Relaxed surfaces of SrBiSn2 (R-3m)

Miller indices refer to the conventional cell with roughly a = 7.1 Å, c = 24.9 Å. A slab's termination, or an adsorbate's site, needn't be the most stable one. Unless it was free, the lattice is the bulk crystal's, which may come from another functional.

A (0001) slab (6 Bi, 12 Sn and 6 Sr atoms), relaxed in r2SCAN+rVV10 with the first 8 atoms held:
24
Lattice="7.0571 0 0 -3.5285 6.1116 0 0 0 29.4151" pbc="T T F"
Sr 0 0 13.163
Sn 3.529 0.278 13.299
Sn 2.005 2.917 13.299
Sn 5.052 2.917 13.299
Bi 1.764 1.019 16.116
Bi 5.293 1.019 16.116
Sr 0 4.074 16.116
Bi 3.529 4.074 16.116
Bi -1.679 3.105 7.758
Bi 1.679 3.105 7.758
Bi 0 6.013 7.758
Sr 0 0 8.055
Sn 2.02 1.166 10.507
Sn 5.037 1.166 10.507
Sn 3.529 3.779 10.507
Sr 0 4.074 10.744
Sn 0 1.766 18.943
Sn -1.999 5.229 18.943
Sn 1.999 5.229 18.943
Sr 3.529 2.037 18.998
Sr 0 4.074 21.452
Sn 1.511 0.873 21.658
Sn 5.546 0.873 21.658
Sn 3.529 4.366 21.658

A (0001) slab (6 Bi, 12 Sn and 6 Sr atoms), relaxed in r2SCAN+rVV10:
24
Lattice="7.0571 0 0 -3.5285 6.1116 0 0 0 29.7237" pbc="T T F"
Sr 0 0 7.837
Sn 3.529 0.303 7.875
Sn 2.027 2.904 7.875
Sn 5.03 2.904 7.875
Bi 1.773 1.023 10.597
Bi 5.284 1.023 10.597
Bi 3.529 4.065 10.597
Sr 0 4.074 10.752
Sn 0 1.773 13.525
Sr 3.529 2.037 13.478
Sn -1.993 5.225 13.525
Sn 1.993 5.225 13.525
Sn 1.535 0.886 16.199
Sn 5.522 0.886 16.199
Sr 0 4.074 16.246
Sn 3.529 4.339 16.199
Sr 3.529 2.037 18.971
Bi 0 2.047 19.127
Bi -1.756 5.088 19.127
Bi 1.756 5.088 19.127
Sn -1.502 3.207 21.849
Sn 1.502 3.207 21.849
Sn 0 5.808 21.849
Sr 0 0 21.886

A (10-14) slab (9 Bi, 18 Sn and 9 Sr atoms), relaxed in r2SCAN+rVV10:
36
Lattice="7.0571 0 0 0 11.7148 0 0 0 28.5723" pbc="T T F"
Bi 1.632 9.496 7.9
Sn 1.615 6.316 8.184
Sn 5.693 6.187 8.285
Sr 3.451 3.405 9.405
Sn 6.99 3.616 9.492
Bi 3.313 11.435 9.618
Sn 0.039 8.125 10.09
Sr 6.921 11.618 10.101
Sr 3.642 8.123 10.532
Sn 1.483 5.526 11.304
Sn 5.521 5.337 11.508
Bi 5.271 2.177 12.126
Bi 1.746 2.134 12.169
Sn 2.121 10.58 12.565
Sn 5.119 10.478 12.79
Sr 0.09 7.774 13.624
Sn 3.565 7.873 14
Bi 0.035 4.251 14.286
Sr 3.512 4.251 14.286
Sn 3.565 0.629 14.572
Sr 0.09 0.728 14.948
Sn 5.119 9.739 15.783
Sn 2.121 9.637 16.007
Bi 5.271 6.326 16.446
Bi 1.746 6.368 16.404
Sn 5.521 3.166 17.064
Sn 1.483 2.976 17.268
Sr 3.642 0.38 18.04
Sn 0.039 0.378 18.482
Sr 6.921 8.599 18.472
Bi 3.313 8.782 18.954
Sn 6.99 4.886 19.08
Sr 3.451 5.097 19.168
Sn 5.693 2.315 20.287
Sn 1.615 2.187 20.388
Bi 1.632 10.721 20.672

A (10-11) slab (12 Bi, 24 Sn and 12 Sr atoms), relaxed in r2SCAN+rVV10:
48
Lattice="7.0571 0 0 0 17.3187 0 0 0 27.2801" pbc="T T F"
Bi 3.529 17.283 7.852
Sr 0 17.223 8.137
Sr 3.529 3.24 9.165
Sr 0 11.884 9.249
Sn 3.529 11.97 9.208
Sn 0 3.213 9.343
Sn 1.517 6.169 9.37
Sn 5.54 6.169 9.37
Sn 2.068 14.841 9.464
Sn 4.989 14.841 9.464
Bi 1.911 9.132 10.357
Bi 5.146 9.132 10.357
Bi 1.774 0.719 10.899
Bi 5.283 0.719 10.899
Sn 1.537 3.997 11.839
Sn 5.52 3.997 11.839
Sn 0 6.789 11.943
Sn 2.048 12.484 11.862
Sn 5.009 12.484 11.862
Sn 3.529 15.434 12.106
Sr 3.529 6.76 12.399
Sr 0 15.344 12.352
Sr 0 9.924 13.444
Bi 3.529 10.084 13.613
Bi 0 1.451 13.667
Sr 3.529 1.611 13.836
Sr 0 4.775 14.881
Sr 3.529 13.509 14.928
Sn 0 13.419 15.174
Sn 3.529 4.746 15.338
Sn 1.991 7.538 15.442
Sn 5.066 7.538 15.442
Sn 1.48 16.369 15.418
Sn 5.577 16.369 15.418
Bi 1.755 10.816 16.381
Bi 5.302 10.816 16.381
Bi 1.617 2.403 16.923
Bi 5.44 2.403 16.923
Sn 1.461 14.013 17.817
Sn 5.596 14.013 17.817
Sn 2.012 5.366 17.91
Sn 5.045 5.366 17.91
Sn 3.529 8.322 17.937
Sr 3.529 16.969 18.031
Sr 0 8.295 18.116
Sn 0 16.884 18.072
Sr 3.529 11.631 19.143
Bi 0 11.571 19.428

A (10-17) slab (12 Bi, 24 Sn and 12 Sr atoms), relaxed in r2SCAN+rVV10 with the first 18 atoms held:
48
Lattice="7.0571 0 0 -3.5285 16.5588 0 0 0 28.0085" pbc="T T F"
Sn 0 7.87 12.148
Sr 3.529 8.04 12.406
Sr 3.529 3.256 12.496
Bi -1.764 13.927 12.451
Bi 1.764 13.927 12.451
Sn 0 3.426 12.754
Sn -2.005 10.86 13.913
Sn 2.005 10.86 13.913
Sr 0 0 14.004
Bi 3.529 0 14.004
Sn 1.524 5.699 14.096
Sn 5.533 5.699 14.096
Sn 3.529 13.133 15.254
Sr 0 13.303 15.513
Bi 1.764 2.632 15.557
Bi 5.293 2.632 15.557
Sr 0 8.519 15.602
Sn 3.529 8.689 15.861
Sn 2.031 0.141 7.733
Sn 5.026 0.141 7.733
Bi 0 5.898 7.958
Sr 3.529 5.708 8.231
Sn 3.529 2.391 8.937
Sr 0 2.669 9.319
Bi 1.841 8.606 9.307
Bi 5.216 8.606 9.307
Sr 3.529 14.415 9.505
Sn 0 14.634 9.495
Bi 3.529 11.067 10.695
Sn 1.493 5.591 10.839
Sn 5.564 5.591 10.839
Sn 1.991 0.362 10.965
Sn 5.066 0.362 10.965
Sr 0 11.197 11.037
Sr 3.529 5.384 16.938
Sn -1.549 16.238 17.012
Sn 1.549 16.238 17.012
Bi 0 5.569 17.303
Sn -2.014 10.819 17.32
Sn 2.014 10.819 17.32
Sn 3.529 2.006 18.476
Sr 0 2.166 18.517
Sr 3.529 13.92 18.562
Bi -1.514 8.015 18.806
Bi 1.514 8.015 18.806
Sn 0 14.163 18.913
Sn -1.495 16.416 20.194
Sn 1.495 16.416 20.194

A (20-25) slab (12 Bi, 24 Sn and 12 Sr atoms), relaxed in r2SCAN+rVV10 with the first 12 atoms held:
48
Lattice="7.0571 0 0 -3.5285 19.6746 0 0 0 26.1883" pbc="T T F"
Sn 3.529 16.066 12.572
Sn 1.524 6.444 12.929
Sn 5.533 6.444 12.929
Sr 0 16.093 12.88
Sr 0 0 13.094
Bi 3.529 0 13.094
Bi -1.764 9.837 13.094
Bi 1.764 9.837 13.094
Sr 3.529 3.582 13.308
Sn -2.005 13.231 13.26
Sn 2.005 13.231 13.26
Sn 0 3.609 13.616
Sn 2.025 3.239 7.674
Sn 5.039 3.243 7.672
Bi 3.53 16.498 7.95
Sr 0.001 16.699 8.236
Sr 0.002 0.377 8.335
Sn 3.532 0.612 8.322
Sn 3.532 4.76 9.728
Sr 0.004 4.904 10.167
Sn -2.051 14.725 10.231
Sn 2.054 14.726 10.23
Bi 0.002 8.354 10.277
Sn 2.009 2.009 10.636
Sn 5.051 2.011 10.635
Sr 3.53 8.11 10.638
Bi -1.713 18.224 10.656
Bi 1.715 18.224 10.656
Sr 0 11.757 10.773
Sn 3.528 12.018 10.847
Sn 0 7.957 15.114
Sr 3.529 7.83 15.375
Sn -1.478 17.828 15.54
Sn 1.472 17.828 15.542
Sr -0.001 11.639 15.585
Bi 3.526 11.556 15.728
Sr 3.525 15.074 15.791
Bi 1.866 1.783 15.867
Bi 5.188 1.779 15.87
Sn 1.483 4.966 15.895
Sn 5.575 4.961 15.901
Sn -0.001 15.038 16.206
Sn -0.003 19.352 17.735
Sr 3.526 19.094 17.89
Bi -1.999 13.19 18.383
Bi 2.005 13.19 18.379
Sn -1.484 16.207 18.54
Sn 1.477 16.208 18.542
